Relaxed point defects in AlMn4N5 (R-3m)

Each is one defect in a periodic cell, named by the atoms that it adds and removes. Nearby atoms may have rearranged, and its site needn't be the most stable one. Unless it was free, the lattice is the bulk crystal's, which may come from another functional.

One N vacancy (Al12Mn48N59, net moment 0.2 μB), relaxed in r2SCAN:
119
Lattice="0 10.1282 0.0621 -8.8719 -5.0641 -0.0311 0 8.5135 12.1236" pbc="T T T"
Al -7.384 2.533 0.017
Al 0 5.076 0.032
Al -1.488 7.597 0.048
Al 0 10.133 0.071
N -5.935 -1.708 1.103
N -7.387 0.846 1.137
N -4.413 0.814 1.109
N -5.889 3.348 1.132
N -2.937 3.356 1.134
N -4.459 5.878 1.14
N -1.451 0.83 1.175
N 0 3.382 1.151
N -7.421 5.894 1.206
N -1.485 5.91 1.168
N -2.983 8.412 1.163
N 0 8.464 1.225
Mn -7.397 -0.835 2.386
Mn -4.436 -0.839 2.377
Mn -5.911 1.702 2.397
Mn -2.949 1.695 2.4
Mn 0 1.703 2.394
Mn -7.392 4.232 2.421
Mn -4.436 4.225 2.408
Mn -1.475 4.229 2.417
Mn -5.923 6.759 2.431
Mn -2.961 6.766 2.428
Mn 0 6.775 2.449
Mn -1.48 9.296 2.453
N -5.908 0.025 3.59
N -1.445 2.521 3.607
N -7.431 2.606 3.637
N -4.443 2.557 3.604
N -5.982 5.093 3.628
N -2.964 5.089 3.621
N 0 5.088 3.626
N -7.426 7.585 3.638
N -4.429 7.621 3.635
N -1.441 7.67 3.668
N -2.89 10.157 3.659
Mn -7.399 0.876 4.834
Mn -4.44 0.874 4.829
Mn -5.928 3.409 4.842
Mn -2.962 3.396 4.849
Mn -7.391 5.943 4.876
Mn -4.432 5.938 4.86
Mn -1.473 5.94 4.865
Mn -5.91 8.46 4.881
Mn -2.944 8.473 4.873
Mn 0 8.465 4.901
Mn -1.481 11.007 4.907
Mn 0 13.524 4.904
N -7.415 4.268 6.035
N -5.919 1.731 6.052
N -4.446 4.257 6.064
N -1.478 4.259 6.057
N -5.895 6.805 6.101
N -2.953 6.795 6.083
N 0 6.788 6.085
N -7.393 9.323 6.088
N -4.426 9.321 6.095
N -1.456 9.333 6.067
N 0 11.839 6.085
N -2.977 11.869 6.132
Mn -7.399 2.578 7.258
Mn -4.446 2.582 7.258
Mn -5.914 5.116 7.271
Mn -2.956 5.112 7.272
Mn -7.389 7.649 7.294
Mn -4.426 7.646 7.289
Mn -1.473 7.642 7.289
Mn -5.915 10.176 7.304
Mn -2.958 10.18 7.302
Mn 0 10.176 7.312
Mn -1.483 12.713 7.325
Mn 0 15.236 7.342
N -5.904 3.411 8.483
N -4.432 5.95 8.505
N -7.388 5.952 8.513
N -1.485 5.953 8.514
N -5.905 8.483 8.516
N -2.968 8.475 8.514
N 0 8.488 8.534
N -7.386 11.017 8.545
N -4.44 11.014 8.536
N -1.484 11.017 8.544
N -2.967 13.547 8.547
N 0 13.558 8.548
Mn -7.394 4.281 9.71
Mn -5.916 6.811 9.717
Mn -2.961 6.808 9.717
Mn -7.39 9.348 9.738
Mn -4.434 9.337 9.729
Mn -1.477 9.345 9.741
Mn -5.911 11.872 9.748
Mn -2.956 11.875 9.748
Mn 0 11.882 9.756
Mn -4.438 14.402 9.76
Mn -1.482 14.412 9.769
Mn 0 16.944 9.792
N -5.925 5.136 10.979
N -7.396 7.688 10.995
N -4.443 7.666 10.976
N -1.483 7.681 11.013
N -5.909 10.207 10.998
N -2.947 10.2 11.01
N 0 10.216 11.041
N -7.389 12.745 11.044
N -4.429 12.73 11.007
N -1.476 12.752 11.026
N -2.963 15.271 11.03
N 0 15.294 11.068
Al -7.399 5.987 12.106
Al -5.914 8.508 12.121
Al -2.963 8.5 12.121
Al -4.425 11.031 12.135
Al -1.473 11.051 12.137
Al -5.909 13.564 12.152
Al -2.958 13.572 12.152
Al -4.447 16.095 12.166
